Relaxed structures from a DFT study of these cases:
- interstitial F in Nb (Im-3m)
- off-center F on Nb's site in Nb (Im-3m)

They can include metastable forms and reference structures, such as a clean host or a free molecule. Learned potentials proposed many of the starting structures, and made any amorphous part.

A periodic cell (1 F and 216 Nb atoms), relaxed in r2SCAN:
217
Lattice="-9.9131 9.9131 9.9131 9.9131 -9.9131 9.9131 9.9131 9.9131 -9.9131" pbc="T T T"
Nb 9.883 9.883 -6.527
Nb 11.565 8.243 -4.924
Nb 8.259 8.259 -4.948
Nb 8.243 11.565 -4.924
Nb 6.617 3.303 -3.3
Nb 16.514 3.303 -3.3
Nb 3.303 6.617 -3.3
Nb 6.607 6.607 -3.3
Nb 9.917 6.596 -3.308
Nb 13.213 6.596 -3.308
Nb 6.596 9.917 -3.308
Nb 9.898 9.898 -3.255
Nb 6.596 13.213 -3.308
Nb 3.303 16.514 -3.3
Nb 11.565 1.652 -1.653
Nb 11.565 4.942 -1.653
Nb 8.259 8.259 -1.652
Nb 1.652 11.565 -1.653
Nb 4.942 11.565 -1.653
Nb 8.254 1.652 -1.646
Nb 14.877 1.652 -1.646
Nb 4.969 4.969 -1.65
Nb 8.267 4.953 -1.65
Nb 14.864 4.953 -1.65
Nb 11.565 8.239 -1.639
Nb 1.652 8.254 -1.646
Nb 4.953 8.267 -1.65
Nb 8.239 11.565 -1.639
Nb 1.652 14.877 -1.646
Nb 4.953 14.864 -1.65
Nb 9.908 0.008 0
Nb 13.223 0.008 0
F 1.652 1.652 0
Nb 3.334 3.334 0
Nb 6.592 3.313 0
Nb 9.908 3.297 0
Nb 13.223 3.297 0
Nb 3.313 6.592 0
Nb 6.619 6.619 0
Nb 9.917 6.595 0
Nb 13.214 6.595 0
Nb 0.008 9.908 0
Nb 3.297 9.908 0
Nb 6.595 9.917 0
Nb 9.906 9.906 0
Nb 0.008 13.223 0
Nb 3.297 13.223 0
Nb 6.595 13.214 0
Nb 8.267 -1.649 1.65
Nb 14.864 -1.649 1.65
Nb 8.254 1.652 1.646
Nb 14.877 1.652 1.646
Nb 4.969 4.969 1.65
Nb 8.267 4.953 1.65
Nb 14.864 4.953 1.65
Nb 11.565 8.239 1.639
Nb -1.649 8.267 1.65
Nb 1.652 8.254 1.646
Nb 4.953 8.267 1.65
Nb 8.239 11.565 1.639
Nb -1.649 14.864 1.65
Nb 1.652 14.877 1.646
Nb 4.953 14.864 1.65
Nb 1.652 -1.653 1.669
Nb 11.565 -1.638 1.653
Nb -1.653 1.652 1.669
Nb 4.958 1.652 1.669
Nb 11.565 1.652 1.653
Nb 11.565 4.942 1.653
Nb 1.652 4.958 1.669
Nb 8.259 8.259 1.652
Nb -1.638 11.565 1.653
Nb 1.652 11.565 1.653
Nb 4.942 11.565 1.653
Nb 1.652 1.652 2.1
Nb 9.917 -3.292 3.308
Nb 13.213 -3.292 3.308
Nb 6.617 0.001 3.3
Nb 9.913 0.004 3.304
Nb 13.218 0.004 3.304
Nb 16.514 0.001 3.3
Nb 6.617 3.303 3.3
Nb 9.913 3.3 3.304
Nb 13.218 3.3 3.304
Nb 16.514 3.303 3.3
Nb 0.001 6.617 3.3
Nb 3.303 6.617 3.3
Nb 6.607 6.607 3.3
Nb 9.917 6.596 3.308
Nb 13.213 6.596 3.308
Nb -3.292 9.917 3.308
Nb 0.004 9.913 3.304
Nb 3.3 9.913 3.304
Nb 6.596 9.917 3.308
Nb 9.898 9.898 3.255
Nb -3.292 13.213 3.308
Nb 0.004 13.218 3.304
Nb 3.3 13.218 3.304
Nb 6.596 13.213 3.308
Nb 0.001 16.514 3.3
Nb 3.303 16.514 3.3
Nb 3.334 -0.03 3.386
Nb -0.03 3.334 3.386
Nb 3.334 3.334 3.386
Nb 8.271 1.652 4.95
Nb 14.859 1.652 4.95
Nb 11.565 8.243 4.924
Nb 1.652 8.271 4.95
Nb 8.259 8.259 4.948
Nb 8.243 11.565 4.924
Nb 1.652 14.859 4.95
Nb 4.958 -1.654 4.965
Nb 8.264 -1.649 4.957
Nb 11.565 -1.642 4.963
Nb 14.866 -1.649 4.957
Nb 4.975 1.652 4.989
Nb 11.565 1.652 4.957
Nb 11.565 4.946 4.963
Nb -1.654 4.958 4.965
Nb 1.652 4.975 4.989
Nb 4.958 4.958 4.965
Nb 8.264 4.953 4.957
Nb 14.866 4.953 4.957
Nb -1.649 8.264 4.957
Nb 4.953 8.264 4.957
Nb -1.642 11.565 4.963
Nb 1.652 11.565 4.957
Nb 4.946 11.565 4.963
Nb -1.649 14.866 4.957
Nb 4.953 14.866 4.957
Nb 1.652 1.652 5.091
Nb 9.883 9.883 6.527
Nb 6.61 -3.306 6.613
Nb 9.914 -3.296 6.613
Nb 6.621 0.004 6.606
Nb 9.917 0 6.609
Nb 13.213 0 6.609
Nb 6.621 3.3 6.606
Nb 9.917 3.304 6.609
Nb 13.213 3.304 6.609
Nb -3.306 6.61 6.613
Nb 0.004 6.621 6.606
Nb 3.3 6.621 6.606
Nb 6.61 6.61 6.613
Nb 9.914 6.601 6.613
Nb -3.296 9.914 6.613
Nb 0 9.917 6.609
Nb 3.304 9.917 6.609
Nb 6.601 9.914 6.613
Nb 0 13.213 6.609
Nb 3.304 13.213 6.609
Nb 3.319 -0.015 6.658
Nb -0.015 3.319 6.658
Nb 3.319 3.319 6.658
Nb 11.565 -4.955 8.244
Nb -4.955 11.565 8.244
Nb 8.248 -4.944 8.264
Nb 4.959 -1.654 8.261
Nb 8.264 -1.646 8.263
Nb 1.652 1.652 8.285
Nb 4.978 1.652 8.274
Nb 8.275 1.652 8.26
Nb -1.654 4.959 8.261
Nb 1.652 4.978 8.274
Nb 4.959 4.959 8.261
Nb 8.264 4.951 8.263
Nb -4.944 8.248 8.264
Nb 8.248 8.248 8.264
Nb -1.646 8.264 8.263
Nb 1.652 8.275 8.26
Nb 4.951 8.264 8.263
Nb 6.625 -6.6 9.913
Nb 9.883 -6.579 9.913
Nb 6.599 -3.294 9.913
Nb 9.904 -3.321 9.913
Nb 3.312 -0.007 9.913
Nb 6.622 0.004 9.913
Nb -0.007 3.312 9.913
Nb 3.312 3.312 9.913
Nb 6.622 3.301 9.913
Nb -6.6 6.625 9.913
Nb -3.294 6.599 9.913
Nb 0.004 6.622 9.913
Nb 3.301 6.622 9.913
Nb 6.599 6.599 9.913
Nb 9.904 6.625 9.913
Nb -6.579 9.883 9.913
Nb -3.321 9.904 9.913
Nb 6.625 9.904 9.913
Nb 9.883 9.883 9.913
Nb 1.652 1.652 11.542
Nb 8.248 -4.944 11.563
Nb 4.959 -1.654 11.565
Nb 4.978 1.652 11.552
Nb -1.654 4.959 11.565
Nb 1.652 4.978 11.552
Nb 4.959 4.959 11.565
Nb -4.944 8.248 11.563
Nb 8.248 8.248 11.563
Nb 6.61 -3.306 13.214
Nb 3.319 -0.015 13.168
Nb -0.015 3.319 13.168
Nb 3.319 3.319 13.168
Nb -3.306 6.61 13.214
Nb 6.61 6.61 13.214
Nb 1.652 1.652 14.735
Nb 4.975 1.652 14.837
Nb 1.652 4.975 14.837
Nb 4.958 -1.654 14.861
Nb -1.654 4.958 14.861
Nb 4.958 4.958 14.861
Nb 3.334 -0.03 16.44
Nb -0.03 3.334 16.44
Nb 3.334 3.334 16.44
Nb 1.652 1.652 17.727
Nb 1.652 -1.653 18.157
Nb -1.653 1.652 18.157

A periodic cell (1 F and 215 Nb atoms), relaxed in r2SCAN:
216
Lattice="-9.9131 9.9131 9.9131 9.9131 -9.9131 9.9131 9.9131 9.9131 -9.9131" pbc="T T T"
Nb 6.627 9.904 -6.627
Nb 9.913 9.91 -6.563
Nb 6.605 13.204 -6.605
Nb 8.262 4.959 -4.96
Nb 11.565 4.959 -4.96
Nb 8.254 8.247 -4.978
Nb 11.572 8.247 -4.978
Nb 4.96 8.252 -4.96
Nb 4.957 11.55 -4.957
Nb 8.251 11.563 -4.98
Nb 4.958 14.855 -4.958
Nb 9.913 3.303 -3.298
Nb 3.3 6.601 -3.3
Nb 6.61 6.602 -3.309
Nb 9.913 6.615 -3.314
Nb 13.216 6.602 -3.309
Nb 3.302 9.911 -3.302
Nb 6.615 9.905 -3.31
Nb 9.913 9.91 -3.305
Nb 3.304 13.217 -3.304
Nb 6.611 13.207 -3.307
Nb 3.302 16.516 -3.302
Nb 8.259 1.653 -1.651
Nb 11.567 1.653 -1.651
Nb 1.663 4.99 -1.663
Nb 8.26 4.957 -1.654
Nb 11.566 4.957 -1.654
Nb 1.659 8.287 -1.659
Nb 4.962 8.256 -1.653
Nb 8.263 8.262 -1.654
Nb 1.656 11.573 -1.656
Nb 4.96 11.567 -1.653
Nb 1.659 14.885 -1.659
Nb 1.627 1.627 -1.627
Nb 4.956 4.945 -1.649
Nb 14.871 4.945 -1.649
Nb 1.595 18.214 -1.595
Nb 9.913 0.005 0
F 0 1.322 0
Nb 3.287 3.298 0
Nb 6.599 3.296 0
Nb 9.913 3.313 0
Nb 13.227 3.296 0
Nb 0 3.554 0
Nb 3.31 6.619 0
Nb 6.617 6.609 0
Nb 9.913 6.61 0
Nb 13.21 6.609 0
Nb 0 6.683 0
Nb 0 9.935 0
Nb 3.317 9.924 0
Nb 6.612 9.914 0
Nb 0 13.209 0
Nb 3.304 13.229 0
Nb 0 16.463 0
Nb 3.284 16.54 0
Nb -1.627 1.627 1.627
Nb 1.627 1.627 1.627
Nb 4.956 4.945 1.649
Nb 14.871 4.945 1.649
Nb -1.595 18.214 1.595
Nb 1.595 18.214 1.595
Nb 8.26 -1.651 1.65
Nb 11.567 -1.651 1.65
Nb 4.933 1.649 1.662
Nb 14.893 1.649 1.662
Nb 8.259 1.653 1.651
Nb 11.567 1.653 1.651
Nb -1.663 4.99 1.663
Nb 1.663 4.99 1.663
Nb 8.26 4.957 1.654
Nb 11.566 4.957 1.654
Nb -1.659 8.287 1.659
Nb 1.659 8.287 1.659
Nb 4.962 8.256 1.653
Nb 8.263 8.262 1.654
Nb -1.656 11.573 1.656
Nb 1.656 11.573 1.656
Nb 4.96 11.567 1.653
Nb -1.659 14.885 1.659
Nb 1.659 14.885 1.659
Nb 3.286 -0.009 3.286
Nb 6.603 -0.008 3.298
Nb 9.913 0.001 3.301
Nb 13.223 -0.008 3.298
Nb 0 3.298 3.287
Nb 3.308 3.291 3.308
Nb 6.606 3.294 3.302
Nb 9.913 3.303 3.298
Nb 13.22 3.294 3.302
Nb -3.3 6.601 3.3
Nb 0 6.619 3.31
Nb 3.3 6.601 3.3
Nb 6.61 6.602 3.309
Nb 9.913 6.615 3.314
Nb 13.216 6.602 3.309
Nb -3.302 9.911 3.302
Nb 0 9.924 3.317
Nb 3.302 9.911 3.302
Nb 6.615 9.905 3.31
Nb 9.913 9.91 3.305
Nb -3.304 13.217 3.304
Nb 0 13.229 3.304
Nb 3.304 13.217 3.304
Nb 6.611 13.207 3.307
Nb -3.302 16.516 3.302
Nb 0 16.54 3.284
Nb 3.302 16.516 3.302
Nb 1.662 1.649 4.933
Nb 4.953 -1.661 4.953
Nb 8.26 -1.658 4.951
Nb 11.566 -1.658 4.951
Nb 4.956 1.637 4.956
Nb 8.26 1.654 4.953
Nb 11.566 1.654 4.953
Nb -1.649 4.945 4.956
Nb 1.649 4.945 4.956
Nb 4.955 4.942 4.955
Nb 8.262 4.959 4.96
Nb 11.565 4.959 4.96
Nb 8.254 8.247 4.978
Nb 11.572 8.247 4.978
Nb -4.96 8.252 4.96
Nb -1.653 8.256 4.962
Nb 1.653 8.256 4.962
Nb 4.96 8.252 4.96
Nb -4.957 11.55 4.957
Nb 4.957 11.55 4.957
Nb -1.653 11.567 4.96
Nb 1.653 11.567 4.96
Nb 8.251 11.563 4.98
Nb -4.958 14.855 4.958
Nb 4.958 14.855 4.958
Nb 9.913 -6.615 6.626
Nb 6.613 -3.312 6.613
Nb 9.913 -3.295 6.603
Nb 3.298 -0.008 6.603
Nb 6.611 -0.002 6.611
Nb 9.913 0.011 6.596
Nb 0 3.296 6.599
Nb 3.302 3.294 6.606
Nb 6.609 3.304 6.609
Nb 9.913 3.316 6.609
Nb -3.309 6.602 6.61
Nb 0 6.609 6.617
Nb 3.309 6.602 6.61
Nb 6.611 6.603 6.611
Nb 9.913 6.627 6.629
Nb -6.627 9.904 6.627
Nb -3.31 9.905 6.615
Nb 0 9.914 6.612
Nb 3.31 9.905 6.615
Nb 6.627 9.904 6.627
Nb 9.913 9.91 6.563
Nb -6.605 13.204 6.605
Nb -3.307 13.207 6.611
Nb 3.307 13.207 6.611
Nb 6.605 13.204 6.605
Nb 8.25 -4.923 8.25
Nb 8.286 -8.286 8.286
Nb 1.65 -1.651 8.26
Nb 4.951 -1.658 8.26
Nb 8.254 -1.626 8.254
Nb -1.651 1.653 8.259
Nb 1.651 1.653 8.259
Nb 4.953 1.654 8.26
Nb 8.257 1.66 8.257
Nb -4.96 4.959 8.262
Nb -1.654 4.957 8.26
Nb 1.654 4.957 8.26
Nb 4.96 4.959 8.262
Nb 8.254 4.971 8.254
Nb -4.978 8.247 8.254
Nb 4.978 8.247 8.254
Nb -1.654 8.262 8.263
Nb 1.654 8.262 8.263
Nb 8.318 8.301 8.318
Nb -4.98 11.563 8.251
Nb 4.98 11.563 8.251
Nb 6.626 -6.615 9.913
Nb 6.603 -3.295 9.913
Nb 0 0.005 9.913
Nb 3.301 0.001 9.913
Nb 6.596 0.011 9.913
Nb -3.298 3.303 9.913
Nb 0 3.313 9.913
Nb 3.298 3.303 9.913
Nb 6.609 3.316 9.913
Nb -3.314 6.615 9.913
Nb 0 6.61 9.913
Nb 3.314 6.615 9.913
Nb 6.629 6.627 9.913
Nb -6.563 9.91 9.913
Nb -3.305 9.91 9.913
Nb 3.305 9.91 9.913
Nb 6.563 9.91 9.913
Nb 1.65 -1.651 11.567
Nb 4.951 -1.658 11.566
Nb -1.651 1.653 11.567
Nb 1.651 1.653 11.567
Nb 4.953 1.654 11.566
Nb -4.96 4.959 11.565
Nb -1.654 4.957 11.566
Nb 1.654 4.957 11.566
Nb 4.96 4.959 11.565
Nb -4.978 8.247 11.572
Nb 4.978 8.247 11.572
Nb 3.298 -0.008 13.223
Nb 0 3.296 13.227
Nb 3.302 3.294 13.22
Nb -3.309 6.602 13.216
Nb 0 6.609 13.21
Nb 3.309 6.602 13.216
Nb 1.662 1.649 14.893
Nb -1.649 4.945 14.871
Nb 1.649 4.945 14.871
